Relaxed structures: InP/GaAs on In0.125Ga0.875As(001)

Each layer is strained to the substrate's lattice, and an alloy is one quasirandom cell.

Bulk InP, strained in its (001) plane (InP), relaxed in r2SCAN+rVV10:
{"group": "I-4m2", "cell": {"a": 4.034, "c": 6.085}, "sites": [["In", "2a", 0, 0, 0], ["P", "2d", 0, 0.5, 0.75]]}

A superlattice of the two layers (6 As, 6 Ga, 6 In and 6 P atoms), relaxed in r2SCAN:
24
Lattice="4.034 0 0 0 4.034 0 0 0 35.0515" pbc="T T T"
In 0 0 0.767
P 2.017 0 2.286
In 2.017 2.017 3.808
P 0 2.017 5.328
In 0 0 6.848
P 2.017 0 8.369
In 2.017 2.017 9.889
P 0 2.017 11.409
In 0 0 12.93
P 2.017 0 14.45
In 2.017 2.017 15.968
P 0 2.017 17.501
Ga 0 0 18.791
As 2.017 0 20.192
Ga 2.017 2.017 21.591
As 0 2.017 22.992
Ga 0 0 24.393
As 2.017 0 25.793
Ga 2.017 2.017 27.193
As 0 2.017 28.594
Ga 0 0 29.996
As 2.017 0 31.396
Ga 2.017 2.017 32.798
As 0 2.017 34.185
